Relaxed point defects in Sr5Al9 (R-3m)

Each is one defect in a periodic cell, named by the atoms that it adds and removes. Nearby atoms may have rearranged, and its site needn't be the most stable one. Unless it was free, the lattice is the bulk crystal's, which may come from another functional.

One interstitial H atom (Al9HSr5), relaxed in r2SCAN with the lattice free:
15
Lattice="5.8233 0.0014 0.0362 2.9106 -5.095 -0.0324 -14.627 8.3735 -11.911" pbc="T T T"
Al -11.712 3.344 -11.934
Sr -8.788 5.05 -11.289
Al -7.386 2.45 -9.583
Al -4.403 2.449 -9.542
Al -5.9 5.07 -9.532
Sr -8.828 5.02 -7.697
Al -5.928 3.295 -7.496
Sr -2.927 1.638 -5.942
H -1.318 -0.267 -5.555
Al 0.055 0.032 -4.421
Sr 2.941 -1.641 -4.185
Al 0.014 -1.713 -2.388
Al -1.462 0.913 -2.317
Al 1.521 0.921 -2.277
Sr 2.909 -1.653 -0.588
